Relaxed crystal structures

HgHfF6 (R-3), relaxed in r2SCAN0:
{"group": "R-3", "cell": {"a": 5.856, "c": 14.852}, "sites": [["Hg", "3a", 0, 0, 0], ["Hf", "3b", 0, 0, 0.5], ["F", "18f", 0.0235, 0.4388, 0.2442]]}

CaSiF6 (R-3), relaxed in r2SCAN0:
{"group": "R-3", "cell": {"a": 5.323, "c": 13.595}, "sites": [["Ca", "3a", 0, 0, 0], ["Si", "3b", 0, 0, 0.5], ["F", "18f", 0.0529, 0.4409, 0.238]]}

BaSiF6 (R-3m), relaxed in r2SCAN0:
{"group": "R-3m", "cell": {"a": 7.162, "c": 6.958}, "sites": [["Ba", "3a", 0, 0, 0], ["Si", "3b", 0, 0, 0.5], ["F", "18h", 0.1095, -0.1095, 0.6423]]}

LaAlF6 (R-3m), relaxed in r2SCAN0:
{"group": "R-3m", "cell": {"a": 6.883, "c": 6.635}, "sites": [["La", "3a", 0, 0, 0], ["Al", "3b", 0, 0, 0.5], ["F", "18h", 0.1181, -0.1181, 0.6647]]}

AcAlF6 (R-3m), relaxed in r2SCAN0:
{"group": "R-3m", "cell": {"a": 7.021, "c": 6.771}, "sites": [["Ac", "3a", 0, 0, 0], ["Al", "3b", 0, 0, 0.5], ["F", "18h", 0.1166, -0.1166, 0.661]]}

BeSiF6 (Imm2), relaxed in r2SCAN0:
{"group": "Imm2", "cell": {"a": 4.957, "b": 5.943, "c": 6.037}, "sites": [["Be", "2a", 0, 0, 0], ["Si", "2b", 0, 0.5, 0.1405], ["F", "4c", 0.2601, 0, 0.466], ["F", "4c", 0.2644, 0, 0.8571], ["F", "4d", 0, 0.2109, 0.1517]]}

LuAlF6 (R-3), relaxed in r2SCAN0:
{"group": "R-3", "cell": {"a": 5.422, "c": 13.569}, "sites": [["Lu", "3a", 0, 0, 0], ["Al", "3b", 0, 0, 0.5], ["F", "18f", 0.0298, 0.4533, 0.243]]}

LiAsF6 (R-3), relaxed in r2SCAN0:
{"group": "R-3", "cell": {"a": 4.934, "c": 12.959}, "sites": [["Li", "3a", 0, 0, 0], ["As", "3b", 0, 0, 0.5], ["F", "18f", 0.0293, 0.4076, 0.2432]]}

CaSiF6 (R-3m), relaxed in r2SCAN0:
{"group": "R-3m", "cell": {"a": 6.773, "c": 6.375}, "sites": [["Ca", "3a", 0, 0, 0], ["Si", "3b", 0, 0, 0.5], ["F", "18h", 0.1146, -0.1146, 0.6567]]}

MgSiF6 (P312), relaxed in r2SCAN0:
{"group": "P312", "cell": {"a": 4.968, "c": 4.827}, "sites": [["Si", "1a", 0, 0, 0], ["Mg", "1c", "1/3", "2/3", 0], ["F", "6l", 0.27, 0.2884, 0.1969]]}
